Relaxed structures: Zn0.125Cd0.875Se/Hg0.6875Mg0.3125S on MgS0.3125Se0.6875(001)

Each layer is strained to the substrate's lattice, and an alloy is one quasirandom cell.

Bulk Zn0.125Cd0.875Se, strained in its (001) plane (Zn0.125Cd0.875Se), relaxed in r2SCAN+rVV10:
{"group": "C2", "cell": {"a": 11.688, "b": 11.688, "c": 12.707, "beta": 90.0}, "sites": [["Cd", "4c", 0.1221, 0.876, 0.3721], ["Cd", "4c", 0.1236, 0.1219, 0.6275], ["Cd", "4c", 0.1239, 0.6277, 0.1215], ["Cd", "4c", 0.1259, 0.6276, 0.6283], ["Cd", "4c", 0.1266, 0.1227, 0.1228], ["Cd", "4c", 0.1283, 0.3762, 0.878], ["Cd", "4c", 0.1284, 0.3735, 0.3719], ["Se", "2a", 0, 0.2503, 0], ["Se", "2a", 0, 0.7632, 0], ["Se", "2b", 0, 0.2491, 0.5], ["Se", "2b", 0, 0.75, 0.5], ["Se", "4c", 0.0003, 0.5, 0.7523], ["Se", "4c", 0.0061, 0.9934, 0.7594], ["Se", "4c", 0.2418, 0.7562, 0.7616], ["Se", "4c", 0.2432, 0.9936, 0.9911], ["Se", "4c", 0.2494, 0.0002, 0.4981], ["Se", "4c", 0.2499, 0.2499, 0.7503], ["Zn", "4c", 0.1217, 0.8749, 0.8781]]}

A superlattice of the two layers (20 Cd, 18 Hg, 6 Mg, 24 S, 24 Se and 4 Zn atoms), relaxed in r2SCAN:
96
Lattice="8.2647 0 0 0 8.2647 0 0 0 36.4222" pbc="T T T"
Zn 8.237 0.031 0.832
Cd 4.168 4.104 0.796
Cd 8.229 4.103 0.795
Cd 4.162 0.034 0.853
Se 1.954 0.015 2.271
Se 2.067 4.133 2.35
Se 6.309 0.11 2.384
Se 6.197 4.019 2.469
Cd 2.059 2.05 3.936
Zn 6.225 2.041 3.911
Cd 2.048 6.231 3.907
Cd 6.21 6.221 3.908
Se 4.253 2.051 5.399
Se 8.156 2.067 5.426
Se 0 6.196 5.535
Se 4.125 6.199 5.511
Cd 4.145 0.026 7.09
Cd 8.25 0.032 7.091
Cd 4.148 4.093 7.091
Cd 8.252 4.099 7.1
Se 2.062 0.011 8.699
Se 6.2 0.003 8.721
Se 2.06 4.127 8.719
Se 6.206 4.13 8.742
Cd 2.028 2.058 10.343
Cd 6.232 2.054 10.347
Cd 2.024 6.215 10.348
Cd 6.226 6.211 10.347
Se 4.132 2.069 11.903
Se 4.135 6.188 11.923
Se 8.26 1.979 12.024
Se 8.246 6.307 12.045
Cd 4.167 0.008 13.521
Zn 8.237 0.027 13.504
Cd 4.171 4.116 13.53
Cd 8.24 4.132 13.548
Se 1.956 8.257 14.942
Se 6.312 0.109 15.058
Se 2.083 4.145 15.104
Se 6.193 4.037 15.212
Cd 2.076 2.014 16.621
Zn 6.226 2.032 16.615
Cd 2.058 6.257 16.647
Cd 6.208 6.253 16.638
Se 4.259 1.915 18.101
Se 8.169 2.039 18.1
Se 0.001 6.204 18.255
Se 4.133 6.314 18.255
Hg 4.152 4.064 19.628
Hg 8.256 4.064 19.811
Mg 4.15 0.033 19.854
Hg 8.244 0.04 19.858
S 2.138 0.038 21.242
S 2.11 4.089 21.225
S 6.122 0.027 21.281
S 6.162 4.097 21.256
Hg 2.089 6.18 22.692
Hg 6.184 6.177 22.72
Hg 2.086 2.076 22.809
Hg 6.17 2.081 22.821
S 0.006 6.201 24.192
S 4.126 2.106 24.349
S 8.264 2.072 24.274
S 4.132 6.113 24.257
Mg 4.141 4.14 25.695
Hg 4.151 8.199 25.712
Hg 8.242 8.237 25.74
Hg 8.234 4.169 25.766
S 2.155 4.219 27.116
S 6.089 4.145 27.185
S 2.071 8.185 27.198
S 6.19 8.263 27.266
Hg 2.155 2.095 28.544
Mg 6.171 2.095 28.531
Mg 2.098 6.175 28.576
Mg 6.155 6.182 28.555
S 8.257 6.166 29.805
S 8.215 2.099 29.865
S 4.129 6.27 29.942
S 4.234 2.024 30.031
Hg 8.255 8.248 31.287
Hg 0.003 4.151 31.377
Hg 4.133 4.179 31.449
Mg 4.118 8.251 31.386
S 2.094 8.24 32.762
S 6.146 8.243 32.752
S 2.035 4.159 32.916
S 6.233 4.154 32.916
Hg 2.02 2.006 34.309
Hg 6.228 2.002 34.292
Hg 2.021 6.263 34.404
Hg 6.233 6.267 34.355
S 4.132 2.053 35.755
S 4.146 6.217 35.829
S 8.249 1.93 35.873
S 8.235 6.336 35.947
